Relaxed surfaces of PdFe4 (Fmmm)

Miller indices refer to the conventional cell with roughly a = 3.0 Å, b = 4.1 Å, c = 20.6 Å. A slab's termination, or an adsorbate's site, needn't be the most stable one. Unless it was free, the lattice is the bulk crystal's, which may come from another functional.

A (001) slab (8 Fe and 2 Pd atoms, net moment 23.2 μB), relaxed in r2SCAN with the first 4 atoms held:
10
Lattice="2.5821 0 0 -0.7565 2.4688 0 0 0 32.0396" pbc="T T F"
Fe 0.913 1.234 12.87
Pd 0 0 14.97
Fe 0.913 1.234 17.07
Fe 0 0 18.969
Fe 0 0 7.19
Fe 0.913 1.234 9.039
Fe 0 0 10.972
Fe 0.913 1.234 20.894
Fe 0 0 22.831
Pd 0.913 1.234 24.867

A (115) slab (24 Fe and 6 Pd atoms, net moment 70.1 μB), relaxed in r2SCAN:
30
Lattice="2.5821 0 0 0.6002 11.6915 0 0 0 24.884" pbc="T T F"
Pd 2.334 9.026 7.015
Fe 2.551 6.274 7.279
Fe 1.919 1.753 7.391
Fe 1.012 4.067 7.363
Fe 1.033 11.267 7.369
Pd 1.141 7.695 9.103
Fe 1.855 5.192 9.324
Fe 1.152 0.619 9.417
Fe 0.202 2.907 9.384
Fe 2.629 10.031 9.366
Pd 2.822 6.465 11.345
Fe 2.017 1.736 11.448
Fe 1.076 3.993 11.397
Fe 1.812 8.845 11.401
Fe 0.928 11.124 11.424
Fe 2.703 9.918 13.436
Fe 1.211 0.53 13.459
Fe 0.326 2.808 13.483
Pd 1.898 5.188 13.539
Fe 1.062 7.66 13.487
Fe 2.092 1.623 15.518
Fe 1.936 8.746 15.5
Fe 0.986 11.034 15.467
Fe 2.866 6.461 15.56
Pd 0.997 3.959 15.781
Fe 1.105 0.387 17.515
Fe 1.126 7.587 17.521
Fe 2.801 9.9 17.493
Fe 2.169 5.38 17.605
Pd 2.386 2.627 17.869

A (001) slab (4 Fe and 1 Pd atoms, net moment 11.1 μB), relaxed in RPBE with the first 2 atoms held:
5
Lattice="2.6037 0 0 -0.7969 2.4788 0 0 0 22.286" pbc="T T F"
Pd 0 0 5.934
Fe 0.903 1.239 8.029
Fe 0 0 9.986
Fe 0.903 1.239 11.963
Fe 0 0 13.856

A (001) slab with C added as an adsorbate (1 C, 24 Fe and 6 Pd atoms, net moment 64 μB), relaxed in RPBE with the first 12 atoms held:
31
Lattice="3.6137 4.9576 0 -6.0044 2.4788 0 0 0 22.286" pbc="T T F"
Pd 0 0 5.934
Pd -3.401 2.479 5.934
Pd -0.797 2.479 5.934
Pd 1.807 2.479 5.934
Pd -1.594 4.958 5.934
Pd 1.01 4.958 5.934
Fe -1.7 1.239 8.029
Fe 0.903 1.239 8.029
Fe -2.497 3.718 8.029
Fe 0.107 3.718 8.029
Fe 2.71 3.718 8.029
Fe -0.69 6.197 8.029
Fe 0 0.003 9.997
Fe -3.413 2.457 9.986
Fe -0.796 2.481 9.988
Fe 1.805 2.476 9.989
Fe -1.581 4.979 9.985
Fe 1.009 4.954 9.997
Fe -2.497 3.719 11.884
Fe -1.683 1.237 11.972
Fe 0.908 1.245 11.986
Fe 0.104 3.71 11.986
Fe 2.694 3.721 11.972
Fe -0.689 6.195 12.008
Fe -0.769 2.382 13.895
Fe 1.784 2.57 13.894
Fe -3.267 2.704 13.871
Fe -1.722 4.723 13.872
Fe 0.952 5.066 13.888
Fe -2.329 7.325 13.888
C -0.692 6.196 14.186

A (001) slab with O added as an adsorbate (24 Fe, 1 O and 6 Pd atoms, net moment 66.2 μB), relaxed in RPBE with the first 12 atoms held:
31
Lattice="3.6137 4.9576 0 -6.0044 2.4788 0 0 0 22.286" pbc="T T F"
Pd 0 0 5.934
Pd -3.401 2.479 5.934
Pd -0.797 2.479 5.934
Pd 1.807 2.479 5.934
Pd -1.594 4.958 5.934
Pd 1.01 4.958 5.934
Fe -1.7 1.239 8.029
Fe 0.903 1.239 8.029
Fe -2.497 3.718 8.029
Fe 0.107 3.718 8.029
Fe 2.71 3.718 8.029
Fe -0.69 6.197 8.029
Fe -3.402 2.48 9.987
Fe -0.801 2.482 9.983
Fe 1.814 2.492 9.994
Fe 3.602 4.949 9.993
Fe -1.596 4.96 9.985
Fe 1.008 4.958 9.99
Fe 0.898 1.244 11.933
Fe -1.71 1.257 11.955
Fe -2.5 3.735 11.965
Fe 0.088 3.72 11.962
Fe 2.704 3.723 12.005
Fe -0.713 6.198 11.961
Fe -3.396 2.483 13.83
Fe 0.979 4.982 13.816
Fe -0.022 0.059 13.923
Fe -0.884 2.54 13.924
Fe 1.75 2.48 13.924
Fe -1.645 4.986 13.869
O 0.41 1.601 14.972

A (001) slab (24 Fe and 6 Pd atoms, net moment 66.5 μB), relaxed in RPBE with the first 12 atoms held:
30
Lattice="3.6137 4.9576 0 -6.0044 2.4788 0 0 0 22.286" pbc="T T F"
Pd 0 0 5.934
Pd -3.401 2.479 5.934
Pd -0.797 2.479 5.934
Pd 1.807 2.479 5.934
Pd -1.594 4.958 5.934
Pd 1.01 4.958 5.934
Fe -1.7 1.239 8.029
Fe 0.903 1.239 8.029
Fe -2.497 3.718 8.029
Fe 0.107 3.718 8.029
Fe 2.71 3.718 8.029
Fe -0.69 6.197 8.029
Fe -0.005 0.002 9.986
Fe -3.405 2.482 9.985
Fe -0.801 2.482 9.985
Fe 1.803 2.483 9.986
Fe -1.598 4.961 9.985
Fe 1.006 4.96 9.985
Fe -1.709 1.247 11.961
Fe 0.896 1.245 11.962
Fe -2.505 3.725 11.961
Fe 0.097 3.724 11.961
Fe 2.701 3.725 11.964
Fe -0.699 6.202 11.961
Fe -0.011 0.011 13.857
Fe -3.411 2.487 13.852
Fe -0.811 2.489 13.857
Fe 1.793 2.486 13.857
Fe -1.607 4.965 13.854
Fe 0.998 4.967 13.852
